Relaxed structures: amorphous Ti77Si23 oxide

A learned potential made each cell by melting and quenching, and DFT then relaxed it at 0 K.

A cell of the glass, with its volume free (O68Si8Ti26), relaxed in r2SCAN+rVV10:
102
Lattice="10.4937 0 0 0 10.4937 0 0 0 10.4937" pbc="T T T"
O 0.329 0.566 0.1
Ti 2.642 8.091 0.052
O 9.55 6.727 0.2
O 8.686 9.216 0.181
O 6.847 6.858 0.365
O 1.648 6.387 0.717
O 5.535 9.544 0.712
O 0.828 8.635 0.896
Si 0.247 7.131 1.234
O 2.5 0.715 1.279
O 5.812 1.924 1.416
O 2.782 3.562 1.546
O 3.418 8.455 1.592
Ti 3.879 1.857 1.714
O 5.067 5.776 1.655
Ti 0.718 10.388 1.812
O 0.248 4.298 1.941
O 8.018 5.292 1.907
Si 4.76 9.246 2.099
Ti 6.599 6.599 2.213
O 8.248 2.737 2.369
O 0.656 1.75 2.626
Si 6.773 2.209 2.708
O 10.369 7.003 2.794
Ti 1.592 3.348 2.888
Ti 9.199 4.192 2.895
O 9.813 10.264 2.894
O 4.363 0.104 2.955
O 5.588 8.199 3.043
O 1.852 9.645 3.374
O 3.055 2.188 3.525
O 5.857 3.315 3.476
O 7.929 7.638 3.481
O 7.076 0.887 3.592
O 3.856 5.204 3.92
O 6.294 5.813 4.088
Ti 10.184 1.117 4.194
O 2.215 7.169 4.165
Si 5.27 4.563 4.341
Ti 2.984 0.556 4.39
O 1.536 4.594 4.379
O 9.066 5.246 4.403
Ti 9.395 7.008 4.395
O 9.955 2.979 4.471
Si 1.658 8.603 4.606
Si 2.634 5.755 4.803
Ti 6.526 7.892 4.825
O 1.2 0.951 5.065
Si 7.284 0.477 5.151
O 0.132 8.45 5.209
O 6.441 9.616 5.369
O 8.885 0.186 5.489
O 2.682 9.291 5.693
O 3.89 1.19 5.818
O 4.85 3.848 5.778
Ti 0.227 4.054 5.888
O 6.829 1.758 6.001
O 8.06 7.467 5.974
O 0.25 5.925 6.09
O 5.437 7.182 6.178
O 2.91 6.048 6.412
O 7.181 4.782 6.498
O 1.825 3.364 6.618
Ti 3.408 2.524 6.947
Ti 6.3 3.218 6.901
Ti 9.745 9.34 6.877
O 9.558 3.757 7.215
Ti 7.012 6.357 7.279
O 0.771 9.962 7.407
Ti 4.131 7.073 7.563
Ti 2.635 9.753 7.647
Ti 0.925 6.561 7.674
O 4.391 9.003 7.707
O 10.011 7.751 8.036
O 2.723 1.116 8.075
O 4.886 2.85 8.084
O 5.389 5.888 8.244
O 2.279 7.772 8.167
O 8.661 9.775 8.274
O 7.376 2.837 8.422
O 9.703 1.581 8.532
Si 9.023 3.02 8.546
O 6.77 8.24 8.643
O 8.11 6.093 8.724
O 1.026 5.314 8.869
O 5.796 0.485 8.97
Ti 8.535 8.04 9.375
Ti 5.445 9.227 9.354
O 2.707 9.733 9.645
O 4.275 7.491 9.743
Ti 9.076 0.409 9.837
Ti 6.067 2.041 9.803
O 1.491 2.882 9.815
Ti 2.186 1.25 9.942
O 9.209 3.9 9.909
O 3.556 4.882 9.877
O 3.999 1.942 10.347
O 6.446 4.311 10.288
Ti 5.189 5.68 10.332
O 7.741 1.413 10.436
Ti 1.913 4.57 10.388
Ti 8.137 5.248 10.455

A cell of the glass, with its volume free (O68Si8Ti26), relaxed in r2SCAN+rVV10:
102
Lattice="10.8753 0 0 0 10.8753 0 0 0 10.8753" pbc="T T T"
O 4.235 4.378 0.038
O 6.188 6.3 0.282
O 0.074 7.065 0.497
O 4.733 1.93 0.559
O 6.802 3.613 0.607
Ti 7.674 5.289 0.675
O 2.553 0.288 0.84
O 9.404 4.252 0.777
O 5.179 8.365 1.039
O 2.019 2.743 1.118
Ti 3.665 9.67 1.09
Ti 8.514 2.25 1.32
Ti 2.832 4.347 1.35
O 7.113 1.127 1.597
O 8.933 8.333 1.721
O 2.491 8.511 1.769
Ti 1.228 7.252 1.898
Ti 5.426 1.218 2.186
Ti 6.135 7.34 2.23
O 9.664 1.347 2.34
O 1.981 5.691 2.281
O 4.819 10.432 2.283
Ti 1.847 1.298 2.389
O 7.608 6.001 2.357
O 4.016 3.984 2.754
O 4.82 6.411 3.011
O 0.904 10.692 2.973
O 8.157 3.337 3.163
O 3.363 1.309 3.342
O 0.103 7.702 3.316
Si 9.424 8.301 3.262
O 0.839 2.353 3.634
O 10.26 5.16 3.615
O 6.658 8.377 3.586
Ti 10.315 0.436 3.772
O 5.862 1.992 3.801
Si 4.768 4.986 3.789
Ti 8.487 5.025 3.821
O 9.329 9.765 3.947
O 6.266 4.631 4.337
O 8.808 7.241 4.407
Ti 7.093 2.813 4.738
Ti 0.184 6.199 4.912
Ti 3.322 0.837 5.142
O 1.789 7.076 5.156
O 4.085 5.063 5.265
Ti 7.227 8.139 5.349
O 2.584 10.09 5.292
Ti 0.902 2.872 5.386
O 1.274 4.71 5.361
O 10.743 0.965 5.548
O 8.141 1.517 5.512
O 8.393 4.43 5.542
O 4.918 0.725 5.888
O 6.164 6.851 5.904
O 2.405 2.147 6.016
O 6.783 9.755 6.042
Ti 2.796 5.915 6.372
O 0.109 8.594 6.433
Ti 2.006 8.742 6.367
O 6.137 3.235 6.573
O 10.173 6.154 6.627
O 10.402 3.126 6.716
Ti 5.789 5.187 6.654
Ti 9.464 1.499 6.798
O 3.345 7.561 6.849
Si 5.795 10.68 6.892
O 8.385 7.955 7.096
Si 10.005 7.685 7.308
Ti 9.103 4.499 7.407
O 4.4 5.211 7.744
O 4.778 9.775 7.737
O 6.56 0.855 7.869
Si 6.661 2.462 7.937
O 8.263 2.806 7.944
O 7.491 5.403 7.86
O 1.815 5.494 7.863
O 2.127 9.527 8.034
O 9.646 0.403 8.249
O 5.945 7.454 8.683
Si 3.507 10.01 8.703
Ti 7.703 7.267 8.797
O 10.114 4.684 8.904
O 10.096 7.668 8.904
O 3.415 0.684 9.087
O 5.818 3.034 9.181
O 2.761 3.15 9.212
Ti 2.839 4.972 9.224
Si 10.091 0.61 9.807
O 0.68 1.319 9.825
O 3.466 6.604 10.03
O 7.884 8.676 9.97
O 3.896 9.227 10.087
Ti 2.391 1.685 10.189
Ti 4.944 7.48 10.219
O 8.662 6.301 10.353
Ti 10.495 5.269 10.543
O 9.053 1.599 10.575
O 1.479 4.93 10.647
O 10.211 10.048 10.584
Si 5.392 3.228 10.726
Ti 9.492 8.406 10.752

A cell of the glass, with its volume free (O66Si7Ti26), relaxed in r2SCAN+rVV10:
99
Lattice="10.385 0 0 0 10.385 0 0 0 10.385" pbc="T T T"
Ti 6.671 2.092 0.146
O 7.156 3.88 0.281
Ti 9.928 1.716 0.491
O 1.505 6.146 0.536
O 6.549 0.191 0.633
O 9.456 3.467 0.734
O 2.391 3.571 0.802
O 4.784 2.374 0.936
Ti 6.197 6.946 0.949
O 1.211 0.69 1.018
O 7.724 8.368 0.961
Ti 0.763 4.419 1.104
O 9.081 5.796 1.283
Ti 3.961 9.317 1.326
O 2.295 8.519 1.44
Ti 0.515 9.382 1.446
O 9.133 0.22 1.522
Si 7.655 9.889 1.61
O 6.159 5.502 1.958
O 6.948 2.189 2.077
O 5.364 8.342 2.114
O 3.635 0.458 2.291
Ti 7.204 4.024 2.309
Ti 2.031 6.748 2.341
O 0.396 2.543 2.352
O 10.297 7.939 2.65
O 0.811 5.278 2.756
Ti 1.833 1.36 2.881
Ti 4.913 1.93 2.866
O 3.556 6.146 2.883
Ti 9.233 6.325 3.058
O 7.282 9.792 3.179
O 8.678 4.32 3.401
O 1.019 10.133 3.391
O 3.294 2.545 3.549
O 7.681 7.118 3.462
O 5.862 3.572 3.74
Ti 6.162 8.262 3.912
Ti 9.896 2.864 4.081
O 2.029 7.619 4.073
O 5.598 1.003 4.214
O 8.742 1.561 4.275
O 4.329 8.865 4.428
Ti 0.433 8.681 4.464
O 1.163 2.078 4.582
Ti 3.427 6.629 4.848
Ti 7.254 0.626 4.94
O 10.179 6.61 4.86
O 5.504 6.699 4.974
O 9.261 9.179 5.203
O 2.199 5.238 5.264
Si 5.942 3.507 5.385
O 6.686 9.189 5.414
Ti 2.823 2.531 5.562
O 10.191 4.026 5.595
Si 0.627 5.457 5.647
O 3.21 0.875 5.81
O 4.416 3.47 5.909
O 6.857 4.73 5.897
O 6.848 2.296 6.008
Ti 3.591 9.339 5.99
O 1.389 9.141 6.091
Si 6.403 6.216 6.277
O 3.342 7.542 6.389
O 7.719 7.094 6.573
Ti 8.167 8.857 6.669
O 7.732 0.332 6.851
O 9.584 2.043 7.125
O 1.774 2.777 7.24
O 0.485 5.55 7.264
O 4.796 9.706 7.332
O 5.46 6.183 7.568
Ti 7.935 1.974 7.736
Ti 10.27 3.696 7.739
Si 0.897 9.186 7.663
O 9.666 9.022 7.833
O 1.603 0.154 8.172
O 8.482 3.931 8.274
Si 1.814 1.698 8.483
O 2.734 5.617 8.489
O 1.551 8.003 8.519
O 7.183 8.937 8.637
O 6.067 1.531 8.79
Ti 5.667 10.076 8.838
Ti 4.413 5.814 8.971
Ti 1.161 6.314 9.034
O 9.496 6.608 9.073
O 3.178 1.914 9.296
O 0.509 2.189 9.321
O 0.258 4.603 9.487
O 4.601 4.133 9.588
Ti 8.557 8.048 9.6
O 8.398 1.601 9.68
Ti 8.645 5.026 9.939
O 7.268 6.421 9.876
O 4.306 9.707 10.016
Si 3.673 3.05 10.34
O 4.648 6.98 10.376
O 10.1 8.806 10.378

A cell of the glass, with its volume free (O68Si8Ti26), relaxed in r2SCAN+rVV10:
102
Lattice="10.6457 0 0 0 10.6457 0 0 0 10.6457" pbc="T T T"
O 7.553 1.593 0.128
O 4.167 4.958 0.07
O 2.3 10.477 0.101
O 2.474 3.084 0.161
Ti 9.751 4.091 0.278
O 6.289 9.879 0.314
O 2.857 6.891 0.637
Ti 5.782 1.114 0.92
Si 8.95 1.114 0.879
O 5.254 2.924 0.904
Ti 2.596 4.769 0.993
O 0.164 7.436 1.033
O 9.791 2.507 1.134
Ti 7.427 5.857 1.066
O 7.507 7.687 1.483
O 4.936 7.939 1.484
Si 6.344 8.805 1.566
O 9.322 5.477 1.703
Si 2.554 10.587 1.686
Si 3.387 7.685 1.962
O 4.107 0.429 2.056
O 6.279 5.088 2.183
Si 10.582 6.384 2.24
O 8.589 0.375 2.276
O 1.278 5.424 2.343
O 2.604 9.054 2.296
O 1.503 0.79 2.614
O 6.319 1.813 2.622
Ti 5.306 3.611 2.65
O 3.396 4.064 2.598
O 6.29 9.743 2.9
O 3.336 6.754 3.275
Ti 7.502 0.636 3.71
O 10.308 6.968 3.719
O 0.016 3.886 3.751
Ti 1.81 4.303 3.909
Ti 4.537 10.347 3.925
Si 1.641 1.109 4.248
O 8.535 2.012 4.431
O 5.333 3.419 4.424
O 7.884 4.8 4.431
O 2.111 2.645 4.541
O 2.964 0.253 4.649
O 4.391 8.741 4.682
Ti 9.253 3.669 4.813
O 5.757 0.598 4.919
O 5.671 6.484 4.866
Ti 3.985 7.04 4.973
O 0.299 0.806 5.114
O 1.494 5.684 5.092
Si 0.103 6.54 5.226
O 8.218 10.348 5.202
O 8.156 7.661 5.276
Ti 7.254 6.058 5.581
Si 4.963 3.749 5.943
O 3.689 4.795 5.886
O 9.718 5.508 6.01
Ti 9.409 1.03 6.157
O 0.385 7.801 6.176
O 9.851 2.954 6.437
Ti 8.102 8.942 6.502
O 6.176 4.597 6.608
O 3.021 7.249 6.597
O 7.356 1.822 6.749
O 4.645 2.379 6.741
Ti 5.661 0.857 6.817
O 6.38 9.436 6.923
O 9.703 9.899 7.004
Ti 2.881 5.446 7.477
O 7.391 6.591 7.477
Ti 1.584 8.192 7.519
O 1.186 4.581 7.642
Ti 9.887 4.599 7.742
O 2.079 9.819 7.822
O 4.441 10.557 7.883
O 8.153 4.067 8.072
O 9.221 1.163 8.288
O 4.66 5.965 8.312
Ti 6.621 5.27 8.404
Ti 7.696 2.179 8.531
O 3.285 3.935 8.544
O 1.927 1.65 8.588
O 6.49 0.741 8.673
O 2.094 6.801 8.789
O 7.996 9.066 8.779
Ti 6.07 9.587 8.825
Ti 9.574 9.926 8.937
O 6.011 3.41 9.023
O 9.881 5.976 9.035
O 0.197 8.478 9.006
Ti 2.972 0.263 9.053
Ti 1.547 3.31 9.158
O 10.287 3.327 9.25
O 4.696 8.486 9.39
Ti 4.449 3.144 9.864
Ti 0.545 6.876 9.948
Ti 4.513 6.761 9.955
O 4.431 1.26 10.082
O 6.347 6.294 10.126
O 9.733 0.047 10.596
O 8.039 4.443 10.589
O 0.968 4.999 10.556

A cell of the glass, with its volume free (O68Si8Ti26), relaxed in r2SCAN+rVV10:
102
Lattice="10.9188 0 0 0 10.9188 0 0 0 10.9188" pbc="T T T"
O 2.731 2.083 0.092
O 4.002 8.178 0.18
O 8.589 3.603 0.321
Ti 6.822 3.63 0.384
Ti 2.531 3.798 0.518
O 10.163 5.951 0.537
O 5.659 10.277 0.845
O 7.267 7.933 0.851
O 0.007 10.584 0.851
Ti 9.488 0.684 1.132
O 5.781 2.342 1.118
Ti 10.127 4.187 1.171
O 2.146 6.175 1.163
Si 0.344 9.037 1.162
Ti 6.528 6.353 1.634
O 10.249 2.19 1.8
Ti 3.298 7.581 1.75
O 1.772 9.023 1.947
O 10.069 8.327 1.969
O 8.345 10.507 2.038
O 1.049 3.902 2.051
O 3.567 3.805 2.177
O 6.729 4.5 2.22
O 4.925 6.689 2.248
O 3.897 0.787 2.605
Ti 4.749 2.424 2.638
Ti 5.593 10.301 2.63
O 9.382 4.558 2.715
Ti 8.471 8.814 2.728
O 4.088 9.21 2.685
O 1.282 0.758 3.075
O 7.722 6.779 3.106
Ti 2.626 10.409 3.086
Ti 0.563 2.343 3.291
Ti 2.029 5.104 3.253
O 6.265 1.014 3.389
O 2.622 7.061 3.533
O 6.596 8.993 3.453
Ti 7.825 4.697 3.747
O 0.511 5.661 4.06
O 1.86 3.387 4.293
O 9.197 9.241 4.33
O 10.211 2.05 4.528
O 4.837 2.814 4.522
O 7.578 3.093 4.644
Ti 6.454 7.28 4.636
O 3.394 5.205 4.758
O 2.877 10.176 4.833
O 6.57 5.499 4.915
Si 3.353 6.836 4.982
Ti 6.465 1.454 5.147
O 4.745 7.595 5.131
O 9.185 4.94 5.306
Si 10.6 5.704 5.447
Ti 3.322 3.338 5.512
O 8.114 0.616 5.563
Si 9.597 1.273 5.797
O 5.151 0.318 5.857
Si 3.534 0.152 6.048
O 2.872 1.637 5.955
O 10.366 7.259 5.959
O 7.51 7.812 5.995
Ti 9.08 8.614 6.012
O 2.447 7.22 6.247
O 10.724 0.22 6.334
Ti 8.158 3.718 6.449
O 0.609 5.226 6.686
O 6.502 2.706 6.856
O 9.327 2.427 6.957
O 3.399 4.07 7.221
Ti 1.126 6.857 7.442
O 2.897 10.426 7.388
O 9.005 9.32 7.705
Ti 1.025 10.801 7.682
O 8.048 4.893 7.767
O 0.78 8.789 7.794
O 5.28 5.964 8.256
Si 6.203 2.147 8.375
O 7.144 0.823 8.503
O 1.591 1.362 8.584
O 4.645 1.807 8.596
Ti 3.652 5.201 8.578
O 2.189 6.322 8.873
O 10.605 6.783 8.876
Ti 8.718 0.041 9.025
Ti 6.862 5.554 8.959
Ti 10.337 8.61 9.028
O 10.621 10.631 9.038
O 7.756 7.114 9.261
O 6.549 3.398 9.389
Ti 3.16 1.196 9.453
O 6.005 9.026 9.612
O 3.657 10.483 10.038
O 8.647 9.386 10.136
O 3.734 4.432 10.195
Si 7.368 8.36 10.204
O 8.816 1.115 10.443
O 0.932 4.339 10.515
Ti 0.707 6.174 10.502
O 0.534 8.28 10.647
Si 4.798 9.505 10.602
O 6.452 5.464 10.858

A cell of the glass, with its volume free (O68Si8Ti26), relaxed in r2SCAN+rVV10:
102
Lattice="10.5607 0 0 0 10.5607 0 0 0 10.5607" pbc="T T T"
O 4.861 7.052 0.014
Ti 6.3 3.624 0.088
O 5.424 1.877 0.196
O 8.823 10.221 0.385
O 6.556 8.95 0.539
O 6.764 5.416 0.564
Ti 0.964 5.598 0.613
O 2.312 2.533 0.792
Ti 4.065 5.59 0.835
O 0.868 9.014 0.823
O 4.094 0.093 1.112
O 7.604 3.149 1.258
Ti 3.856 2.07 1.405
Ti 2.354 9.841 1.378
O 4.798 3.844 1.523
Si 7.827 9.495 1.45
O 9.615 5.441 1.56
O 2.431 5.054 1.838
O 8.977 8.373 1.82
Ti 7.962 4.711 2.101
O 0.905 6.972 2.244
O 3.087 8.55 2.465
O 7.073 10.313 2.579
O 1.791 0.357 2.709
O 4.624 5.983 2.782
Ti 9.692 6.953 2.794
O 7.732 6.532 3.005
O 3.816 2.34 3.177
O 0.688 2.671 3.297
Ti 2.135 6.057 3.419
Ti 4.609 3.929 3.509
O 6.505 4.425 3.533
O 9.802 0.405 3.587
Si 0.715 1.087 3.662
O 8.822 4.086 3.783
Ti 6.14 6.539 3.912
O 5.538 8.246 3.959
O 0.695 5.296 4.121
Ti 3.695 8.968 4.119
O 4.632 10.531 4.168
Ti 6.425 10.223 4.321
O 9.94 7.371 4.521
Ti 10.525 3.664 4.614
O 3.221 4.632 4.602
O 7.285 1.269 4.764
O 2.966 7.072 4.818
Ti 7.485 3.224 4.933
O 5.439 3.015 5.038
O 8.136 9.527 5.004
O 2.254 9.414 5.164
O 0.799 1.108 5.324
Ti 9.195 0.553 5.356
O 9.196 2.476 5.518
O 5.308 6.018 5.617
O 7.343 7.208 5.715
Ti 9.019 8.087 5.839
Ti 3.578 5.806 6.028
O 3.214 1.896 6.154
O 0.94 3.632 6.216
O 10.34 9.561 6.191
O 5.904 9.419 6.279
Si 4.673 2.483 6.363
O 7.463 4.255 6.444
Si 1.369 9.319 6.503
Ti 1.488 2.08 6.86
Ti 5.961 7.599 6.923
O 5.725 1.531 7.115
O 4.484 3.891 7.223
O 8.324 0.424 7.291
O 1.518 7.898 7.301
O 4.103 7.328 7.401
O 9.399 7.323 7.45
O 2.077 10.425 7.529
Ti 6.568 0.032 7.635
O 2.625 5.366 7.801
Si 7.463 4.701 7.995
O 0.16 1.668 8.2
O 6.592 6.096 8.259
Si 3.44 4.098 8.475
O 6.39 8.556 8.507
O 2.442 2.824 8.551
O 8.969 5.037 8.574
Ti 2.611 7.201 8.58
Si 9.428 6.557 8.842
O 4.441 0.026 8.919
O 6.932 3.51 8.949
O 10.13 9.701 8.99
Si 2.819 10.255 8.972
Ti 9.185 0.696 9.163
O 7.095 0.481 9.414
O 2.844 8.737 9.547
O 0.242 6.858 9.705
O 4.33 4.416 9.79
Ti 6.506 7.287 9.926
O 8.468 7.371 9.924
Ti 1.005 2.304 9.958
O 1.982 0.478 10.091
O 0.695 4.156 10.248
O 2.554 6.235 10.32
Ti 5.523 0.084 10.412
O 9.92 1.799 10.464
Ti 9.96 8.718 10.478
